Relaxed surfaces of ZrO2 (P21/m)

Miller indices refer to the conventional cell with roughly a = 10.4 Å, b = 3.5 Å, c = 27.9 Å, beta = 101.7°. A slab's termination, or an adsorbate's site, needn't be the most stable one. Unless it was free, the lattice is the bulk crystal's, which may come from another functional.

A (11-2) slab (208 O and 104 Zr atoms), relaxed in r2SCAN with the first 113 atoms held:
312
Lattice="10.9527 0 0 3.848 27.8759 0 0 0 27.8646" pbc="T T F"
O 2.509 0.547 11.601
O 5.426 16.017 11.661
Zr 3.601 22.616 11.711
Zr 10.481 3.957 11.831
O 4.741 24.387 11.778
O 8.607 10.495 11.876
O 4.189 12.095 11.946
O 11.477 25.993 11.915
Zr 5.982 4.745 12.02
Zr 5.379 13.894 12.025
O 7.064 6.574 12.057
O 3.524 20.491 12.065
O 10.071 22.116 12.135
O 2.703 8.142 12.153
Zr 11.797 14.754 12.189
Zr 11.294 23.897 12.229
O 12.975 16.558 12.263
O 8.583 18.133 12.346
O 1.466 4.251 12.432
Zr 6.664 24.761 12.359
Zr 2.706 5.998 12.537
O 7.904 26.509 12.464
O 11.74 12.626 12.55
O 7.348 14.201 12.634
Zr 9.029 6.862 12.668
Zr 8.526 16.005 12.708
O 6.667 22.617 12.744
O 10.252 8.643 12.761
O 5.846 10.268 12.831
O 13.259 24.185 12.839
Zr 3.991 16.865 12.871
Zr 14.341 26.014 12.877
O 8.846 4.766 12.981
O 5.181 18.664 12.95
O 11.716 20.264 13.021
O 4.629 6.372 13.118
Zr 9.842 26.802 13.065
Zr 5.769 8.144 13.186
O 3.944 14.742 13.236
O 3.013 2.336 13.296
O 10.493 16.321 13.314
Zr 1.273 8.969 13.368
O 2.437 10.794 13.434
Zr 11.67 18.126 13.388
O 9.809 24.766 13.418
O 8.99 12.353 13.518
O 5.361 26.377 13.477
Zr 2.868 0.238 13.622
Zr 7.152 18.987 13.557
O 8.33 20.794 13.631
O 1.271 6.845 13.748
O 3.933 22.334 13.719
O 10.549 3.127 13.849
O 7.762 8.402 13.811
O 5.931 4.207 13.945
Zr 8.95 10.223 13.886
O 7.098 16.858 13.92
Zr 4.405 11.116 14.04
O 2.687 18.427 13.998
O 5.597 12.908 14.121
Zr 3.879 20.22 14.079
O 12.138 14.478 14.199
Zr 10.287 21.113 14.233
O 13.306 27.129 14.174
O 4.84 0.333 14.27
O 11.474 22.934 14.308
O 4.351 9.002 14.4
O 7.014 24.491 14.371
Zr 1.569 3.222 14.496
O 10.907 10.542 14.488
O 2.923 4.959 14.642
Zr 12.085 12.349 14.562
O 10.247 18.983 14.601
O 9.428 6.569 14.7
Zr 7.567 13.21 14.731
O 5.847 20.542 14.685
O 1.423 1.123 14.823
O 8.744 15.015 14.804
Zr 7.011 22.367 14.751
O 4.34 16.593 14.883
Zr 13.468 23.192 14.933
O 3.655 24.964 15
Zr 9.395 4.534 15.054
O 7.521 11.071 15.098
O 10.391 26.57 15.138
Zr 4.896 5.322 15.242
O 3.103 12.672 15.168
Zr 4.293 14.47 15.247
O 5.978 7.15 15.28
O 13.391 21.068 15.287
O 1.617 8.718 15.375
Zr 10.711 15.331 15.411
O 8.985 22.692 15.357
O 11.889 17.135 15.485
Zr 10.208 24.474 15.451
O 7.497 18.71 15.569
Zr 5.578 25.338 15.582
O 11.333 4.827 15.654
O 6.818 27.085 15.687
Zr 1.62 6.575 15.759
O 10.654 13.203 15.772
Zr 7.943 7.439 15.89
O 6.262 14.777 15.856
Zr 7.439 16.582 15.93
O 9.166 9.22 15.984
O 5.581 23.194 15.966
O 4.76 10.845 16.054
Zr 2.905 17.442 16.094
O 12.173 24.762 16.061
Zr 13.255 26.59 16.099
O 7.76 5.343 16.204
O 4.095 19.241 16.173
O 10.63 20.841 16.243
O 7.832 12.152 7.542
O 3.092 13.132 7.607
O 5.086 17.305 7.609
O 7.839 19.848 7.574
O 13.639 22.177 7.694
Zr 5.982 18.949 7.759
O 9.07 23.109 7.832
O 9.461 3.103 7.872
O 6.754 8.237 7.894
O 2.351 9.562 8.024
Zr 7.3 10.095 8.049
O 6.374 3.069 8.138
O 12.626 18.255 8.074
Zr 13.041 20.178 8.134
O 4.485 20.252 8.056
O 11.355 5.364 8.322
Zr 3.269 11.178 8.318
O 10.861 13.994 8.259
O 6.494 15.157 8.339
O 4.68 26.988 8.344
O 9.365 10.202 8.436
Zr 9.686 12.282 8.422
Zr 9.07 21.241 8.383
O 5.906 23.873 8.366
O 5.449 11.297 8.538
Zr 4.577 22.449 8.542
O 12.259 25.267 8.538
O 11.272 21.211 8.634
O 4.534 0.455 8.715
Zr 11.204 3.449 8.743
O 3.574 7.217 8.723
O 8.247 6.054 8.809
Zr 6.507 13.293 8.85
Zr 7.927 4.014 8.853
Zr 1.955 14.09 8.901
O 9.448 17.395 8.942
Zr 12.345 23.431 8.998
O 7.457 0.241 9.147
O 3.059 15.883 9.096
O 2.505 3.68 9.211
Zr 7.868 24.179 9.164
O 9.051 25.815 9.347
Zr 5.989 1.588 9.424
O 1.709 11.998 9.369
Zr 5.06 16.156 9.431
Zr 3.653 5.361 9.463
Zr 10.186 6.406 9.543
O 8.49 13.662 9.473
Zr 9.674 15.491 9.518
O 11.272 8.159 9.582
O 6.351 18.312 9.639
O 7.64 21.959 9.573
O 3.387 23.731 9.618
Zr 4.531 25.77 9.626
Zr 6.847 7.442 9.777
Zr 2.392 8.338 9.844
Zr 10.985 26.331 9.845
O 5.669 5.766 9.902
O 7.159 9.775 9.916
O 9.716 4.294 10.008
O 4.945 14.076 9.989
Zr 12.857 17.532 9.956
O 13.175 19.86 10.002
O 11.564 15.839 10.088
O 3.524 10.257 10.237
O 10.059 11.801 10.295
Zr 8.344 18.337 10.326
O 9.422 20.201 10.312
O 4.886 21.628 10.331
O 10.866 23.995 10.253
O 6.55 25.748 10.272
Zr 7.794 27.481 10.385
O 0.552 2.599 10.616
O 2.23 6.265 10.557
O 8.822 7.85 10.589
Zr 10.036 9.625 10.58
O 3.868 17.861 10.635
O 4.448 1.987 10.726
O 7.047 3.493 10.736
O 8.156 16.266 10.718
O 6.694 12.363 10.847
Zr 5.484 10.501 10.864
O 2.21 13.869 10.927
Zr 4.95 19.603 10.983
Zr 11.403 20.547 11.037
O 12.602 22.315 11.034
O 14.305 26.626 11.041
O 5.45 8.425 11.117
O 8.11 23.84 11.146
Zr 2.682 2.653 11.23
O 9.72 27.726 11.168
O 11.905 10.039 11.316
O 11.423 18.457 11.254
Zr 2.173 11.74 11.381
O 3.961 4.505 11.454
O 10.554 6.043 11.532
O 6.898 19.967 11.525
Zr 8.648 12.621 11.557
O 9.838 14.471 11.55
Zr 8.087 21.783 11.592
Zr 8.775 27.416 16.192
O 3.545 6.934 16.402
Zr 4.729 8.806 16.366
Zr 11.175 9.585 16.544
O 2.874 15.352 16.487
O 1.964 2.899 16.593
O 9.413 16.889 16.579
Zr 10.609 18.731 16.567
O 8.721 25.43 16.649
O 12.373 11.341 16.658
Zr 6.084 19.615 16.748
O 4.284 26.859 16.694
Zr 1.676 0.805 16.81
O 7.881 12.915 16.789
O 7.257 21.344 16.822
O 9.458 3.595 16.97
O 11.207 7.451 17.001
O 13.858 22.929 17.029
O 6.666 9.004 17.06
Zr 7.885 10.831 17.055
O 8.4 0.131 17.226
O 4.845 4.779 17.198
O 6.067 17.495 17.215
O 12.546 18.896 17.241
O 4.501 13.481 17.338
Zr 3.294 11.763 17.383
O 11.103 15.136 17.438
Zr 13.619 20.894 17.384
O 3.752 0.835 17.488
O 10.924 1.55 17.465
O 8.981 19.461 17.509
O 10.268 23.485 17.506
O 3.299 9.573 17.645
Zr 9.176 21.72 17.562
O 5.989 25.119 17.574
Zr 11.376 3.774 17.728
O 9.829 11.096 17.678
O 1.869 5.441 17.911
O 8.406 7.34 17.864
O 7.649 15.505 17.949
O 4.771 21.007 17.931
O 6.194 11.557 18.011
Zr 11.004 13.027 18.068
Zr 6.415 13.807 18.074
O 3.361 17.233 18.068
Zr 3.739 5.995 18.218
Zr 8.275 5.117 18.282
Zr 5.836 22.942 18.272
O 13.382 25.833 18.334
O 9.577 27.321 18.318
O 4.898 7.716 18.426
O 2.092 13.282 18.364
O 12.102 21.529 18.357
O 11.614 9.339 18.547
Zr 3.148 15.131 18.509
O 7.859 23.245 18.532
Zr 9.197 1.947 18.649
Zr 9.543 15.928 18.614
Zr 12.378 23.588 18.584
Zr 9.015 24.881 18.583
O 10.235 5.522 18.747
Zr 4.526 25.915 18.682
O 6.729 19.324 18.851
Zr 11.674 26.96 18.872
O 7.8 3.332 18.968
Zr 11.361 7.232 19.036
O 10.664 17.962 18.958
O 5.726 27.663 19.007
Zr 6.908 8.027 19.077
O 5.13 15.336 19.057
O 9.702 14.088 19.207
Zr 6.224 17.105 19.227
Zr 12.833 18.052 19.182
Zr 7.688 27.824 19.287
O 10.686 3.001 19.435
O 7.914 10.057 19.394
Zr 8.846 19.177 19.387
O 4.682 24.161 19.407
O 10.855 25.159 19.365
O 6.925 6.152 19.542
Zr 3.672 9.083 19.519
O 3.99 11.16 19.516
O 2.991 19.688 19.496
O 9.266 21.043 19.515
Zr 10.093 10.188 19.599
O 2.489 7.401 19.655
O 12.915 16.139 19.801
Zr 5.013 20.126 19.84
O 7.815 26.026 19.828
O 8.559 0.498 19.947
Zr 6.062 11.24 19.889
O 11.04 11.807 19.863
O 8.197 17.192 19.855
O 6.538 13.114 20.012
O 5.881 21.806 20.078
O 12.998 23.444 20.232
O 10.229 8.233 20.316
O 5.531 9.182 20.38
O 5.224 18.164 20.524

A (102) slab (104 O and 52 Zr atoms), relaxed in r2SCAN with the first 80 atoms held:
156
Lattice="3.449 0 0 0 37.7932 0 0 0 32.0272" pbc="T T F"
Zr 0.862 23.049 11.748
Zr 2.587 31.093 12.723
Zr 2.587 36.538 12.828
Zr 2.587 4.148 12.864
Zr 2.587 9.576 12.888
Zr 2.587 14.993 12.925
Zr 2.587 20.421 12.917
Zr 2.587 25.786 12.904
O 0.862 5.246 13.112
O 0.862 10.672 13.133
O 0.862 26.919 13.139
O 0.862 29.798 13.063
O 0.862 37.631 13.063
O 0.862 2.628 13.198
O 0.862 8.049 13.23
O 0.862 16.095 13.184
O 0.862 21.572 13.194
O 0.862 32.315 13.151
O 0.862 35.016 13.178
O 0.862 13.476 13.26
O 0.862 18.942 13.268
O 0.862 24.32 13.356
O 2.587 36.107 14.891
O 2.587 1.098 15.049
O 2.587 3.719 14.979
O 2.587 9.149 15.001
O 2.587 14.586 15.04
O 2.587 20.046 15.048
O 2.587 6.526 15.102
O 2.587 11.965 15.124
O 2.587 17.418 15.15
O 2.587 25.545 15.098
O 2.587 22.886 15.219
Zr 0.862 34.499 15.239
Zr 0.862 2.176 15.315
Zr 0.862 7.621 15.343
Zr 0.862 13.062 15.378
Zr 0.862 18.511 15.4
Zr 0.862 23.982 15.475
O 2.587 33.511 15.461
Zr 2.587 37.308 16.544
Zr 2.587 4.986 16.619
Zr 2.587 10.434 16.641
O 0.862 27.779 16.559
Zr 2.587 15.875 16.676
Zr 2.587 21.32 16.704
O 0.862 0.611 16.801
Zr 2.587 26.791 16.78
O 0.862 6.079 16.87
O 0.862 11.532 16.895
O 0.862 16.971 16.917
O 0.862 35.745 16.922
O 0.862 3.451 16.972
O 0.862 8.911 16.979
O 0.862 14.347 17.018
O 0.862 19.778 17.04
O 0.862 22.399 16.97
O 0.862 25.182 17.129
O 2.587 36.97 18.663
O 2.587 1.924 18.826
O 2.587 4.554 18.751
O 2.587 7.402 18.836
O 2.587 10.021 18.759
O 2.587 15.448 18.789
O 2.587 20.868 18.821
O 2.587 26.274 18.841
O 2.587 12.825 18.886
O 2.587 18.25 18.907
O 2.587 28.974 18.868
O 2.587 34.371 18.88
O 2.587 23.659 18.956
O 2.587 31.491 18.957
Zr 0.862 3.076 19.102
Zr 0.862 8.503 19.095
Zr 0.862 13.92 19.132
Zr 0.862 35.504 19.115
Zr 0.862 19.349 19.155
Zr 0.862 24.751 19.192
Zr 0.862 30.197 19.296
Zr 2.587 0.448 20.271
O 2.587 15.453 7.529
O 2.587 9.836 7.569
O 2.587 12.423 7.61
O 2.587 18.003 7.626
Zr 0.862 11.171 8.002
Zr 0.862 16.661 7.991
O 0.862 20.392 8.845
Zr 2.587 13.976 9.05
Zr 2.587 19.413 9.133
Zr 2.587 8.581 9.21
O 0.862 7.335 9.385
O 0.862 15.137 9.368
O 0.862 9.89 9.517
O 0.862 12.586 9.509
O 0.862 17.867 9.608
O 2.587 0.227 11.232
O 2.587 29.731 11.206
O 2.587 32.527 11.229
O 2.587 2.768 11.302
O 2.587 5.678 11.3
O 2.587 8.284 11.268
O 2.587 13.715 11.254
O 2.587 19.119 11.271
O 2.587 21.845 11.333
O 2.587 27.206 11.302
O 2.587 35.07 11.301
O 2.587 11.108 11.391
O 2.587 16.501 11.43
O 2.587 24.354 11.412
Zr 0.862 1.399 11.621
Zr 0.862 6.766 11.556
Zr 0.862 12.204 11.627
Zr 0.862 33.748 11.634
Zr 0.862 17.59 11.673
Zr 0.862 28.401 11.657
Zr 2.587 5.906 20.346
Zr 2.587 11.295 20.391
Zr 2.587 16.718 20.416
Zr 2.587 27.538 20.385
Zr 2.587 32.888 20.362
Zr 2.587 22.143 20.503
O 0.862 6.997 20.592
O 0.862 12.4 20.647
O 0.862 36.934 20.607
O 0.862 1.65 20.685
O 0.862 4.378 20.743
O 0.862 17.813 20.652
O 0.862 26.205 20.723
O 0.862 34.08 20.718
O 0.862 9.787 20.763
O 0.862 15.204 20.796
O 0.862 20.631 20.785
O 0.862 23.237 20.77
O 0.862 28.753 20.788
O 0.862 31.554 20.814
O 2.587 5.621 22.408
O 2.587 10.953 22.509
O 2.587 16.317 22.541
O 2.587 19.017 22.532
O 2.587 8.365 22.661
O 2.587 13.754 22.669
O 2.587 21.572 22.675
Zr 0.862 20.329 22.844
Zr 0.862 4.065 22.88
Zr 0.862 9.505 22.973
Zr 0.862 14.943 22.989
O 2.587 3.083 23.155
Zr 2.587 6.812 24.031
Zr 2.587 17.741 24.048
Zr 2.587 12.28 24.071
O 0.862 5.454 24.394
O 0.862 10.967 24.442
O 0.862 16.496 24.433
O 0.862 7.996 24.485
O 0.862 13.501 24.528
O 0.862 19.079 24.485
